Relaxed crystal structures

PaU2Se6 (P-62m), relaxed in HSE06:
{"group": "P-62m", "cell": {"a": 7.699, "c": 4.153}, "sites": [["Pa", "1a", 0, 0, 0], ["U", "2d", "1/3", "2/3", 0.5], ["Se", "3f", 0.3997, 0, 0], ["Se", "3g", 0.7452, 0, 0.5]]}
